Relaxed structures from a DFT study of Ni on S's site in free-standing monolayer 2H-WS2

They can include metastable forms and reference structures, such as a clean host or a free molecule. Learned potentials proposed many of the starting structures, and made any amorphous part.

A slab (NiS71W36, charge -1, net moment 1 μB), relaxed in HSE06:
108
Lattice="18.9535 0 0 -9.4768 16.4142 0 0 0 19" pbc="T T F"
S 0 1.836 7.866
S 3.211 1.811 7.864
S 6.337 1.821 7.928
S 9.477 1.822 7.942
S 12.616 1.821 7.928
S 15.742 1.811 7.863
S -1.589 4.576 7.884
S 1.588 4.573 7.886
S 4.749 4.566 7.93
S 7.902 4.564 7.947
S 11.051 4.564 7.946
S 14.203 4.567 7.928
S -3.165 7.299 7.939
S 0 7.292 7.935
S 3.164 7.297 7.941
S -1.58 10.027 7.949
S 1.581 10.027 7.949
S -6.323 12.77 7.948
S -3.156 12.758 7.946
S 0.001 12.757 7.947
S 3.157 12.758 7.947
S 6.324 12.77 7.949
S -7.899 15.504 7.901
S -4.72 15.489 7.921
S -1.572 15.493 7.938
S 1.573 15.493 7.938
S 4.722 15.49 7.922
S 7.901 15.506 7.902
S 6.322 7.303 7.954
S 9.476 7.304 7.959
S 12.631 7.304 7.953
S -4.742 10.033 7.956
S 4.743 10.033 7.957
S 7.9 10.04 7.961
S 11.053 10.04 7.961
S 9.477 12.777 7.952
W 0.004 0.055 9.442
W 1.627 2.697 9.391
W 17.325 2.703 9.388
W 3.169 0.013 9.454
W 15.786 0.015 9.454
W 4.745 2.727 9.472
W 7.9 2.734 9.499
W 11.054 2.734 9.499
W 14.208 2.728 9.47
W -0.001 5.441 9.46
W 3.155 5.459 9.478
W 6.319 5.471 9.501
W 9.476 5.474 9.509
W 12.633 5.472 9.5
W 15.797 5.461 9.476
W -4.737 8.205 9.509
W -1.579 8.197 9.498
W 1.579 8.197 9.499
W 4.737 8.205 9.51
W 7.897 8.214 9.517
W 11.056 8.214 9.516
W -3.157 10.94 9.509
W 0 10.935 9.507
W 3.158 10.94 9.51
W -6.319 10.952 9.514
W 6.319 10.953 9.515
W 9.477 10.957 9.517
W -7.899 13.704 9.497
W -4.736 13.68 9.496
W -1.578 13.674 9.502
W 1.579 13.674 9.502
W 4.737 13.68 9.497
W 7.901 13.705 9.497
W -3.152 16.411 9.487
W 0 16.41 9.498
W 3.153 16.412 9.487
S 3.13 1.814 11.017
S 6.31 1.82 11.046
S 12.644 1.821 11.045
S 15.825 1.818 11.016
S -1.562 4.478 11.001
S 1.559 4.476 11.001
S 4.729 4.546 11.04
S 14.224 4.547 11.038
S 0 7.255 11.038
S -4.746 15.514 11.035
S 4.748 15.516 11.036
S -7.911 15.581 11.023
S 7.914 15.583 11.022
S 9.477 1.82 11.057
Ni -0.001 1.871 11.137
S 7.894 4.556 11.061
S 11.059 4.556 11.061
S -3.151 7.271 11.053
S 3.15 7.271 11.055
S 6.314 7.291 11.067
S 9.477 7.297 11.072
S 12.639 7.291 11.066
S -4.737 10.031 11.068
S -1.578 10.017 11.063
S 1.578 10.017 11.063
S 4.737 10.031 11.069
S 7.897 10.042 11.074
S 11.057 10.042 11.074
S -6.323 12.791 11.06
S -3.16 12.769 11.061
S 0 12.763 11.061
S 3.161 12.769 11.061
S 6.324 12.791 11.061
S 9.477 12.799 11.062
S -1.582 15.502 11.054
S 1.582 15.502 11.055

A slab (NiS71W36, charge -2, net moment 2 μB), relaxed in r2SCAN+rVV10:
108
Lattice="19.0199 0 0 -9.5099 16.4717 0 0 0 19" pbc="T T F"
S 0 1.83 7.899
S 3.203 1.819 7.9
S 15.819 1.819 7.902
S -1.591 4.607 7.902
S 1.591 4.607 7.901
S 0 7.337 7.947
S -7.9 15.535 7.902
S -4.74 15.547 7.947
S 4.74 15.547 7.947
S 7.899 15.534 7.901
S 6.35 1.828 7.959
S 9.511 1.829 7.973
S 12.671 1.828 7.959
S 4.76 4.578 7.958
S 7.927 4.575 7.975
S 11.093 4.575 7.975
S 14.261 4.578 7.958
S -3.173 7.329 7.959
S 3.174 7.329 7.959
S 6.341 7.322 7.975
S 9.51 7.321 7.98
S 12.679 7.322 7.975
S -4.754 10.066 7.973
S -1.585 10.072 7.966
S 1.585 10.072 7.966
S 4.754 10.066 7.973
S 7.924 10.064 7.975
S 11.096 10.064 7.975
S -6.334 12.804 7.959
S -3.164 12.807 7.966
S 0 12.811 7.969
S 3.164 12.807 7.966
S 6.334 12.803 7.96
S 9.51 12.806 7.959
S -1.578 15.553 7.966
S 1.579 15.553 7.966
W 1.608 2.756 9.432
W 17.415 2.757 9.434
W 9.508 16.447 9.433
W 3.168 0.002 9.484
W 15.853 0.001 9.484
W 4.749 2.733 9.504
W 7.924 2.742 9.533
W 11.097 2.742 9.533
W 14.272 2.733 9.504
W -3.156 5.49 9.504
W 0 5.486 9.484
W 3.157 5.49 9.504
W 6.336 5.488 9.529
W 9.51 5.489 9.539
W 12.684 5.488 9.53
W -4.751 8.236 9.533
W -1.583 8.239 9.52
W 1.583 8.239 9.52
W 4.752 8.236 9.533
W 7.924 8.236 9.54
W 11.097 8.236 9.54
W -6.338 10.984 9.533
W -3.167 10.982 9.532
W 0 10.982 9.53
W 3.167 10.982 9.532
W 6.338 10.983 9.533
W 9.51 10.986 9.53
W -7.918 13.738 9.504
W -4.75 13.726 9.52
W -1.584 13.725 9.53
W 1.584 13.725 9.53
W 4.75 13.726 9.52
W 7.918 13.737 9.505
W -3.167 16.468 9.519
W 0 16.468 9.532
W 3.168 16.468 9.52
Ni 0.001 1.83 11.037
S 3.111 1.827 11.046
S 15.91 1.826 11.046
S -1.552 4.525 11.046
S 1.553 4.524 11.045
S -7.952 15.61 11.045
S 7.951 15.608 11.046
S 6.324 1.825 11.083
S 9.511 1.827 11.094
S 12.697 1.825 11.083
S 4.734 4.563 11.069
S 7.918 4.572 11.095
S 11.102 4.572 11.095
S 14.286 4.563 11.07
S -3.157 7.308 11.083
S 0 7.302 11.066
S 3.158 7.307 11.083
S 6.334 7.316 11.095
S 9.51 7.321 11.101
S 12.687 7.316 11.096
S -4.752 10.067 11.095
S -1.583 10.061 11.091
S 1.583 10.061 11.091
S 4.752 10.067 11.095
S 7.926 10.074 11.096
S 11.095 10.074 11.096
S -6.345 12.828 11.083
S -3.172 12.814 11.09
S 0 12.811 11.093
S 3.172 12.814 11.091
S 6.344 12.828 11.083
S 9.51 12.835 11.07
S -4.77 15.565 11.066
S -1.589 15.556 11.091
S 1.589 15.556 11.091
S 4.77 15.565 11.067

A slab (NiS71W36, charge -2), relaxed in r2SCAN+rVV10:
108
Lattice="19.0199 0 0 -9.5099 16.4717 0 0 0 19" pbc="T T F"
S 0.003 1.844 7.898
S 3.232 1.823 7.889
S 15.792 1.811 7.888
S -1.583 4.577 7.923
S 1.605 4.601 7.909
S -4.738 15.545 7.949
S 4.724 15.537 7.941
S 7.905 15.549 7.913
S -7.922 15.568 7.926
S 6.366 1.827 7.955
S 9.513 1.827 7.97
S 12.659 1.821 7.958
S 4.779 4.586 7.955
S 7.94 4.58 7.976
S 11.097 4.578 7.98
S 14.26 4.574 7.968
S -3.174 7.312 7.978
S 0.001 7.321 7.959
S 3.182 7.328 7.965
S 6.352 7.334 7.981
S 9.517 7.331 7.991
S 12.68 7.326 7.989
S -4.759 10.066 7.99
S -1.589 10.059 7.98
S 1.584 10.064 7.975
S 4.76 10.069 7.981
S 7.932 10.079 7.99
S 11.095 10.077 7.994
S -6.347 12.819 7.98
S -3.172 12.802 7.977
S -0.006 12.799 7.974
S 3.161 12.8 7.97
S 6.337 12.813 7.972
S 9.51 12.826 7.982
S -1.579 15.544 7.967
S 1.572 15.543 7.965
W 1.651 2.735 9.416
W 17.374 2.686 9.437
W 3.187 0.026 9.488
W 15.824 0.002 9.486
W 18.983 0.033 9.468
W 4.771 2.733 9.498
W 7.934 2.742 9.532
W 11.092 2.739 9.535
W 14.255 2.717 9.507
W -3.154 5.464 9.519
W 0.019 5.471 9.493
W 3.172 5.485 9.504
W 6.351 5.495 9.529
W 9.517 5.493 9.544
W 12.686 5.486 9.539
W -4.751 8.231 9.548
W -1.578 8.224 9.533
W 1.584 8.228 9.527
W 4.759 8.238 9.539
W 7.93 8.247 9.549
W -3.169 10.979 9.545
W -0.002 10.972 9.539
W 3.169 10.979 9.538
W 6.339 10.99 9.544
W 9.511 11.004 9.55
W -4.753 13.733 9.531
W -1.587 13.719 9.535
W 1.579 13.717 9.532
W 4.744 13.725 9.525
W -7.931 13.764 9.529
W 7.914 13.754 9.524
W -3.163 16.468 9.519
W -0.001 16.466 9.531
W 3.157 16.463 9.519
W 11.099 8.244 9.554
W -6.341 10.993 9.551
S 3.138 1.837 11.047
Ni 0.001 1.881 11.031
S -1.546 4.485 11.039
S 1.579 4.501 11.035
S 6.337 1.826 11.083
S 9.51 1.823 11.096
S 12.684 1.817 11.087
S 15.88 1.801 11.064
S 14.28 4.546 11.077
S 4.753 4.562 11.066
S 7.926 4.573 11.096
S 11.103 4.569 11.1
S -3.155 7.291 11.093
S 0.006 7.285 11.076
S 3.166 7.302 11.086
S 6.341 7.32 11.1
S 9.513 7.324 11.11
S 12.687 7.314 11.108
S -4.753 10.066 11.109
S -1.584 10.052 11.1
S 1.585 10.053 11.096
S 4.753 10.067 11.102
S 7.926 10.083 11.109
S 11.094 10.083 11.112
S -6.349 12.844 11.097
S -3.174 12.814 11.1
S -0.003 12.804 11.097
S 3.167 12.81 11.095
S 6.338 12.835 11.093
S 9.504 12.855 11.093
S -4.765 15.572 11.074
S -1.589 15.555 11.091
S 1.583 15.55 11.09
S 4.752 15.559 11.073
S 7.921 15.635 11.067
S -7.952 15.652 11.056

A slab (NiS71W36, charge -2, net moment 2 μB), relaxed in HSE06:
108
Lattice="18.9535 0 0 -9.4768 16.4142 0 0 0 19" pbc="T T F"
S 0 1.824 7.906
S 3.194 1.809 7.896
S 15.76 1.809 7.896
S -1.584 4.596 7.896
S 1.585 4.596 7.897
S 4.744 4.562 7.949
S 14.211 4.562 7.949
S 0 7.311 7.942
S 9.477 12.761 7.949
S -7.868 15.48 7.897
S -4.724 15.494 7.942
S 4.725 15.494 7.942
S 7.868 15.479 7.897
S 6.329 1.821 7.95
S 9.477 1.822 7.964
S 12.625 1.821 7.95
S 7.9 4.559 7.964
S 11.055 4.559 7.964
S -3.162 7.306 7.95
S 3.162 7.305 7.95
S 6.319 7.297 7.964
S 9.477 7.295 7.969
S 12.636 7.297 7.964
S -4.737 10.032 7.964
S -1.579 10.038 7.958
S 1.58 10.038 7.958
S 4.737 10.031 7.964
S 7.896 10.029 7.965
S 11.058 10.029 7.965
S -6.31 12.759 7.95
S -3.152 12.763 7.958
S 0 12.766 7.961
S 3.153 12.763 7.958
S 6.311 12.758 7.95
S -1.573 15.498 7.958
S 1.574 15.498 7.958
W 1.608 2.751 9.421
W 17.346 2.751 9.42
W 9.477 16.383 9.421
W 3.157 0.002 9.474
W 15.797 0.001 9.474
W 4.736 2.725 9.491
W 7.897 2.732 9.519
W 11.058 2.732 9.519
W 14.218 2.725 9.491
W -3.148 5.474 9.491
W 0 5.468 9.474
W 3.149 5.474 9.491
W 6.316 5.47 9.515
W 9.477 5.469 9.524
W 12.639 5.47 9.515
W -4.735 8.207 9.519
W -1.578 8.211 9.508
W 1.579 8.211 9.508
W 4.735 8.207 9.519
W 7.896 8.208 9.524
W 11.058 8.208 9.524
W -6.315 10.945 9.519
W -3.156 10.944 9.519
W 0 10.944 9.518
W 3.156 10.944 9.519
W 6.316 10.945 9.519
W 9.477 10.945 9.515
W -7.89 13.686 9.492
W -4.734 13.677 9.508
W -1.578 13.677 9.519
W 1.579 13.677 9.518
W 4.734 13.677 9.508
W 7.89 13.686 9.491
W -3.155 16.411 9.508
W 0 16.411 9.519
W 3.156 16.411 9.508
S 3.107 1.824 11.031
S 15.848 1.824 11.031
S -1.553 4.513 11.03
S 1.554 4.513 11.03
S -7.924 15.548 11.031
S 7.924 15.548 11.031
Ni 0 1.824 11.104
S 6.303 1.82 11.066
S 9.477 1.821 11.077
S 12.652 1.82 11.066
S 4.721 4.549 11.052
S 14.234 4.549 11.052
S 7.892 4.556 11.077
S 11.063 4.556 11.077
S -3.148 7.283 11.066
S 0 7.277 11.05
S 3.149 7.283 11.066
S 6.313 7.291 11.077
S 9.477 7.295 11.081
S 12.642 7.291 11.077
S -4.736 10.032 11.077
S -1.577 10.027 11.075
S 1.578 10.027 11.075
S 4.736 10.032 11.077
S 7.898 10.037 11.077
S 11.056 10.037 11.077
S -6.322 12.782 11.066
S -3.161 12.77 11.075
S 0 12.766 11.077
S 3.162 12.77 11.075
S 6.323 12.781 11.066
S 9.477 12.787 11.053
S -4.753 15.511 11.05
S -1.583 15.502 11.075
S 1.584 15.502 11.075
S 4.754 15.511 11.05

A slab (NiS71W36, charge +1, net moment 1 μB), relaxed in HSE06:
108
Lattice="18.9535 0 0 -9.4768 16.4142 0 0 0 19" pbc="T T F"
S -0.004 1.821 7.733
S 3.162 1.838 7.786
S 6.316 1.832 7.843
S 12.637 1.831 7.844
S 15.793 1.839 7.79
S -1.596 4.556 7.784
S 1.594 4.557 7.785
S 4.742 4.561 7.843
S 14.209 4.561 7.841
S -3.166 7.292 7.839
S 0 7.3 7.825
S 3.165 7.291 7.841
S -4.743 10.028 7.848
S -1.582 10.031 7.839
S 1.583 10.031 7.84
S -6.324 12.762 7.839
S -3.16 12.765 7.84
S 0.001 12.768 7.842
S 3.162 12.766 7.842
S 6.324 12.764 7.842
S 9.476 12.759 7.839
S -7.908 15.489 7.784
S -4.736 15.501 7.826
S -1.578 15.506 7.842
S 1.58 15.506 7.843
S 4.738 15.503 7.831
S 7.908 15.492 7.788
S 9.476 1.829 7.853
S 7.897 4.561 7.855
S 11.054 4.561 7.855
S 6.32 7.294 7.854
S 9.476 7.294 7.858
S 12.632 7.294 7.853
S 4.743 10.028 7.85
S 7.898 10.027 7.853
S 11.054 10.027 7.852
W 0.006 0.033 9.307
W -1.545 2.724 9.308
W 1.542 2.716 9.299
W 3.131 0.013 9.353
W 6.31 0.005 9.394
W 9.477 0.002 9.404
W 12.643 0.005 9.397
W 15.824 0.016 9.358
W 4.719 2.735 9.393
W 7.891 2.736 9.411
W 11.061 2.737 9.411
W 14.233 2.737 9.393
W -0.002 5.442 9.352
W -3.152 5.458 9.389
W 3.15 5.457 9.391
W 6.314 5.469 9.411
W 9.476 5.47 9.417
W 12.637 5.47 9.41
W -4.738 8.203 9.406
W -1.581 8.2 9.391
W 1.58 8.2 9.392
W 4.736 8.202 9.409
W 7.896 8.206 9.416
W 11.056 8.207 9.415
W -3.161 10.942 9.401
W 0 10.94 9.398
W 3.16 10.942 9.403
W 6.321 10.946 9.409
W 9.476 10.944 9.409
W 12.632 10.945 9.406
W -7.906 13.69 9.389
W -4.746 13.681 9.392
W -1.582 13.68 9.399
W 1.583 13.681 9.4
W 4.747 13.682 9.395
W 7.907 13.691 9.391
S 3.08 1.814 10.914
S 15.87 1.821 10.917
S -1.541 4.505 10.914
S 1.534 4.501 10.911
S -0.001 7.264 10.932
S -4.767 15.517 10.933
S 4.768 15.519 10.937
S -7.927 15.562 10.914
S 7.932 15.564 10.915
S 6.296 1.822 10.957
S 9.476 1.822 10.966
S 12.656 1.823 10.958
S 4.723 4.552 10.958
S 7.892 4.556 10.973
S 11.06 4.557 10.972
S 14.228 4.554 10.957
S -3.149 7.281 10.954
S 3.147 7.279 10.955
S 6.312 7.293 10.971
S 9.476 7.295 10.975
S 12.64 7.293 10.97
S -4.737 10.032 10.962
S -1.578 10.023 10.954
S 1.577 10.023 10.955
S 4.737 10.031 10.964
S 7.897 10.035 10.97
S 11.057 10.035 10.969
S -6.326 12.782 10.954
S -3.165 12.771 10.955
S 0 12.766 10.956
S 3.165 12.772 10.957
S 6.327 12.783 10.956
S 9.478 12.779 10.956
S -1.588 15.504 10.957
S 1.587 15.505 10.958
Ni 0.035 1.829 11.267

A slab (NiS71W36, net moment 2 μB), relaxed in HSE06:
108
Lattice="18.9535 0 0 -9.4768 16.4142 0 0 0 19" pbc="T T F"
S -0.006 1.821 7.774
S 3.153 1.836 7.828
S 15.778 1.825 7.807
S 1.587 4.546 7.829
S -1.593 4.592 7.794
S -7.877 15.475 7.795
S -4.726 15.498 7.849
S 7.893 15.489 7.809
S 6.312 1.83 7.871
S 9.473 1.828 7.877
S 12.631 1.829 7.862
S 4.736 4.558 7.875
S 7.892 4.56 7.883
S 11.05 4.561 7.877
S 14.206 4.566 7.857
S -3.165 7.304 7.858
S 0.003 7.307 7.85
S 3.162 7.286 7.872
S 6.316 7.291 7.883
S 9.472 7.293 7.882
S 12.631 7.297 7.873
S -4.739 10.03 7.869
S -1.577 10.036 7.864
S 1.585 10.033 7.869
S 4.741 10.026 7.878
S 7.896 10.025 7.878
S 11.055 10.026 7.873
S -6.314 12.757 7.858
S -3.153 12.765 7.863
S 0.005 12.769 7.869
S 3.162 12.765 7.87
S 6.321 12.761 7.864
S 9.478 12.757 7.858
S -1.574 15.505 7.868
S 1.58 15.505 7.869
S 4.738 15.501 7.855
W 0.042 -0.001 9.314
W -1.564 2.771 9.31
W 3.145 0 9.381
W 6.315 0.001 9.421
W 9.479 0.001 9.43
W 12.643 0.005 9.419
W 15.819 0.015 9.381
W 1.531 2.704 9.361
W 4.718 2.731 9.423
W 7.89 2.734 9.437
W 11.059 2.736 9.432
W 14.227 2.739 9.403
W -3.152 5.471 9.403
W -0.008 5.457 9.382
W 3.145 5.454 9.424
W 6.31 5.467 9.44
W 9.474 5.47 9.44
W 12.636 5.472 9.428
W -4.737 8.207 9.427
W -1.58 8.206 9.415
W 1.579 8.203 9.421
W 4.734 8.201 9.437
W 7.894 8.205 9.441
W 11.056 8.207 9.436
W -6.318 10.944 9.427
W -3.157 10.943 9.424
W 0.002 10.943 9.425
W 3.161 10.943 9.431
W 6.321 10.946 9.433
W 9.478 10.943 9.429
W -7.894 13.685 9.404
W -4.738 13.678 9.414
W -1.578 13.68 9.425
W 1.585 13.681 9.427
W 4.747 13.683 9.42
W 7.907 13.689 9.405
S 3.089 1.804 10.948
S 15.869 1.838 10.926
S -1.549 4.524 10.944
S 1.528 4.505 10.948
S -7.909 15.547 10.945
S 7.948 15.562 10.927
S 6.298 1.818 10.985
S 9.478 1.823 10.99
S 12.659 1.827 10.977
S 4.72 4.548 10.989
S 7.892 4.555 10.998
S 11.062 4.558 10.992
S 14.23 4.555 10.969
S -3.151 7.285 10.974
S -0.003 7.274 10.96
S 3.145 7.279 10.985
S 6.312 7.292 10.998
S 9.477 7.295 10.997
S 12.641 7.294 10.989
S -4.736 10.032 10.984
S -1.577 10.026 10.979
S 1.579 10.026 10.983
S 4.738 10.032 10.991
S 7.899 10.037 10.992
S 11.058 10.036 10.989
S -6.322 12.779 10.974
S -3.161 12.77 10.979
S 0.002 12.768 10.983
S 3.168 12.773 10.984
S 6.332 12.785 10.978
S 9.481 12.782 10.97
S -4.757 15.509 10.96
S -1.583 15.503 10.983
S 1.59 15.506 10.983
S 4.769 15.52 10.96
Ni -0.051 1.801 11.226

A slab (NiS71W36, charge +1, net moment 1 μB), relaxed in r2SCAN+rVV10:
108
Lattice="19.0199 0 0 -9.5099 16.4717 0 0 0 19" pbc="T T F"
S -0.014 1.822 7.813
S 3.185 1.833 7.872
S 6.346 1.834 7.931
S 9.512 1.834 7.944
S 12.679 1.836 7.935
S 15.841 1.84 7.878
S -1.604 4.578 7.869
S 1.595 4.587 7.871
S 4.759 4.577 7.931
S 7.926 4.577 7.946
S 11.091 4.576 7.946
S 14.256 4.577 7.93
S -3.179 7.32 7.928
S -0.003 7.335 7.913
S 3.177 7.324 7.931
S 6.342 7.32 7.946
S 9.508 7.319 7.949
S 12.674 7.32 7.943
S -4.76 10.063 7.938
S -1.588 10.069 7.93
S 1.589 10.07 7.932
S 4.759 10.066 7.943
S 7.924 10.062 7.945
S 11.092 10.061 7.942
S -6.345 12.803 7.927
S -3.168 12.807 7.93
S 0.002 12.813 7.935
S 3.173 12.811 7.936
S 6.344 12.808 7.934
S 9.507 12.802 7.929
S -7.931 15.538 7.868
S -4.744 15.546 7.913
S 7.928 15.543 7.876
S -1.579 15.558 7.933
S 1.587 15.559 7.936
S 4.753 15.555 7.923
W 0.006 0.025 9.398
W 3.149 0.003 9.441
W -1.558 2.737 9.399
W 1.543 2.722 9.373
W -0.007 5.471 9.441
W 6.336 0.001 9.487
W 9.511 0.001 9.501
W 12.687 0.005 9.494
W 15.876 0.015 9.455
W 4.74 2.739 9.48
W 7.921 2.745 9.505
W 11.1 2.746 9.507
W 14.28 2.746 9.486
W 3.158 5.481 9.479
W 6.335 5.487 9.505
W 9.508 5.489 9.512
W 12.68 5.489 9.504
W 15.855 5.478 9.481
W -1.589 8.232 9.486
W 1.584 8.232 9.487
W 4.753 8.233 9.504
W 7.923 8.235 9.512
W 11.094 8.235 9.51
W 14.264 8.231 9.501
W -3.172 10.98 9.497
W 0 10.979 9.495
W 3.171 10.982 9.501
W 6.343 10.984 9.506
W 9.509 10.981 9.504
W 12.676 10.982 9.501
W -4.76 13.724 9.486
W -1.586 13.727 9.495
W 1.589 13.728 9.499
W 4.763 13.73 9.494
W 7.933 13.739 9.485
W 11.087 13.736 9.48
S 3.092 1.814 10.996
S 15.925 1.831 11.013
S -1.549 4.519 11.008
S 1.534 4.516 10.995
S -0.004 7.293 11.029
S -7.956 15.615 11.007
S -4.781 15.566 11.029
S 4.784 15.573 11.04
S 7.963 15.62 11.012
S 6.32 1.826 11.053
S 9.51 1.828 11.067
S 12.7 1.831 11.059
S 4.735 4.564 11.052
S 7.918 4.572 11.071
S 11.099 4.573 11.072
S 14.278 4.569 11.054
S -3.162 7.305 11.052
S 3.157 7.305 11.053
S 6.333 7.316 11.071
S 9.509 7.32 11.075
S 12.684 7.318 11.069
S -4.755 10.066 11.062
S -1.585 10.059 11.055
S 1.582 10.059 11.057
S 4.754 10.067 11.066
S 7.925 10.07 11.071
S 11.095 10.07 11.069
S -6.35 12.826 11.051
S -3.176 12.814 11.055
S 0 12.811 11.058
S 3.177 12.817 11.06
S 6.351 12.828 11.058
S 9.511 12.825 11.053
S -1.592 15.557 11.057
S 1.593 15.559 11.061
Ni 0.097 1.881 11.187

A slab (NiS71W36, charge +1, net moment 1 μB), relaxed in rev-vdW-DF2:
108
Lattice="19.0394 0 0 -9.5197 16.4886 0 0 0 19" pbc="T T F"
S 0.001 1.833 7.855
S 3.18 1.843 7.883
S 6.349 1.837 7.932
S 9.517 1.834 7.94
S 12.691 1.839 7.933
S 15.86 1.835 7.885
S -1.595 4.593 7.875
S 1.6 4.581 7.883
S 4.762 4.581 7.931
S 7.933 4.583 7.942
S 11.105 4.58 7.941
S 14.273 4.581 7.927
S -3.177 7.328 7.928
S 0 7.333 7.919
S 3.178 7.328 7.932
S 6.348 7.327 7.942
S 9.516 7.326 7.943
S 12.69 7.331 7.938
S -4.764 10.074 7.935
S -1.587 10.08 7.932
S 1.591 10.076 7.934
S 4.76 10.073 7.94
S 7.932 10.075 7.941
S 11.107 10.072 7.938
S -6.348 12.821 7.928
S -3.17 12.823 7.932
S 0 12.824 7.934
S 3.174 12.825 7.936
S 6.351 12.819 7.933
S 9.517 12.818 7.927
S -7.926 15.559 7.875
S -4.755 15.57 7.918
S -1.584 15.577 7.934
S 1.588 15.573 7.936
S 4.751 15.568 7.923
S 7.933 15.566 7.885
W 0.016 0.009 9.428
W 1.569 2.738 9.435
W -1.571 2.757 9.428
W 3.156 0.012 9.47
W 6.339 0.002 9.503
W 9.522 0.001 9.514
W 12.698 0.008 9.507
W 15.876 0.006 9.474
W 4.748 2.745 9.498
W 7.929 2.75 9.516
W 11.106 2.746 9.515
W 14.297 2.745 9.497
W 0.002 5.475 9.47
W 3.164 5.488 9.498
W 6.342 5.494 9.516
W 9.521 5.495 9.52
W 12.695 5.498 9.513
W 15.87 5.486 9.494
W -4.757 8.241 9.511
W -1.586 8.242 9.501
W 1.585 8.237 9.504
W 4.759 8.24 9.516
W 7.933 8.246 9.52
W 11.103 8.242 9.518
W -6.348 10.997 9.511
W -3.176 10.991 9.509
W 0.003 10.99 9.509
W 3.175 10.994 9.514
W 6.344 10.993 9.515
W 9.522 10.993 9.512
W -4.762 13.742 9.501
W -1.587 13.744 9.509
W 1.586 13.74 9.511
W 4.769 13.741 9.507
W 11.099 13.749 9.493
W 7.939 13.757 9.497
S 3.111 1.828 11.048
S 15.933 1.83 11.046
S -1.556 4.54 11.046
S 1.552 4.528 11.048
S -7.953 15.62 11.046
S 7.965 15.632 11.046
Ni -0.043 1.808 11.145
S 6.33 1.83 11.082
S 9.517 1.831 11.092
S 12.711 1.837 11.082
S 4.745 4.572 11.08
S 7.929 4.579 11.094
S 11.112 4.578 11.092
S 14.289 4.575 11.077
S -3.164 7.314 11.078
S -0.003 7.303 11.065
S 3.164 7.315 11.083
S 6.344 7.325 11.094
S 9.518 7.327 11.096
S 12.697 7.328 11.091
S -4.761 10.076 11.087
S -1.586 10.072 11.082
S 1.587 10.068 11.084
S 4.758 10.075 11.092
S 7.934 10.082 11.092
S 11.108 10.08 11.09
S -6.354 12.84 11.078
S -3.177 12.827 11.082
S -0.002 12.823 11.086
S 3.179 12.83 11.086
S 6.359 12.837 11.082
S 9.52 12.836 11.077
S -4.783 15.583 11.065
S -1.593 15.577 11.084
S 1.594 15.574 11.086
S 4.778 15.583 11.07

A slab (NiS71W36), relaxed in rev-vdW-DF2:
108
Lattice="19.0394 0 0 -9.5197 16.4886 0 0 0 19" pbc="T T F"
S 0 1.832 7.851
S 3.184 1.839 7.885
S 6.349 1.836 7.939
S 9.52 1.834 7.95
S 12.69 1.836 7.939
S 15.856 1.839 7.885
S -1.598 4.586 7.886
S 1.597 4.587 7.886
S 4.764 4.583 7.937
S 14.275 4.583 7.937
S -3.178 7.329 7.939
S 0 7.335 7.928
S 3.178 7.329 7.939
S -4.762 10.075 7.95
S -1.588 10.078 7.943
S 1.588 10.078 7.943
S 4.762 10.075 7.95
S -6.348 12.82 7.939
S -3.173 12.822 7.943
S 0 12.824 7.945
S 3.173 12.822 7.943
S 6.348 12.82 7.939
S 9.52 12.82 7.937
S -7.933 15.56 7.886
S -4.754 15.569 7.928
S -1.585 15.573 7.943
S 1.585 15.573 7.943
S 4.754 15.569 7.928
S 7.934 15.56 7.886
S 7.934 4.581 7.951
S 11.105 4.581 7.951
S 6.348 7.329 7.952
S 9.52 7.328 7.956
S 12.691 7.329 7.951
S 7.933 10.074 7.951
S 11.106 10.074 7.952
W 0 0.023 9.432
W -1.567 2.737 9.431
W 1.567 2.737 9.431
W 3.155 0.01 9.475
W 6.342 0.003 9.511
W 9.52 0 9.521
W 12.698 0.003 9.511
W 15.884 0.01 9.475
W 4.747 2.746 9.502
W 7.929 2.748 9.524
W 11.11 2.747 9.523
W 14.292 2.745 9.502
W -3.165 5.487 9.502
W 0 5.476 9.475
W 3.164 5.487 9.503
W 6.344 5.495 9.523
W 9.52 5.495 9.529
W 12.696 5.494 9.523
W -4.758 8.241 9.524
W -1.587 8.239 9.511
W 1.587 8.239 9.512
W 4.757 8.241 9.524
W 7.932 8.245 9.53
W 11.107 8.245 9.53
W -6.348 10.996 9.524
W -3.174 10.992 9.521
W 0 10.99 9.519
W 3.174 10.992 9.521
W 6.348 10.996 9.524
W 9.52 10.995 9.523
W -4.765 13.743 9.512
W -1.588 13.742 9.519
W 1.588 13.742 9.519
W 4.765 13.743 9.511
W -7.937 13.753 9.503
W 7.937 13.753 9.502
S 3.107 1.829 11.048
S 15.932 1.829 11.048
S -1.551 4.525 11.048
S 1.55 4.525 11.048
S -7.963 15.632 11.048
S 7.963 15.631 11.048
Ni 0.001 1.834 11.149
S 6.328 1.831 11.088
S 9.52 1.831 11.097
S 12.712 1.831 11.088
S 4.745 4.572 11.085
S 7.928 4.577 11.101
S 11.111 4.577 11.101
S 14.294 4.572 11.085
S -3.163 7.312 11.088
S 0 7.301 11.071
S 3.163 7.312 11.089
S 6.341 7.325 11.101
S 9.52 7.328 11.105
S 12.698 7.325 11.101
S -4.759 10.077 11.098
S -1.585 10.069 11.092
S 1.585 10.069 11.092
S 4.759 10.077 11.098
S 7.933 10.082 11.101
S 11.106 10.082 11.101
S -6.356 12.841 11.089
S -3.179 12.829 11.092
S 0 12.825 11.093
S 3.179 12.829 11.092
S 6.356 12.841 11.088
S 9.52 12.842 11.085
S -4.783 15.586 11.071
S -1.593 15.575 11.092
S 1.594 15.575 11.092
S 4.783 15.586 11.071
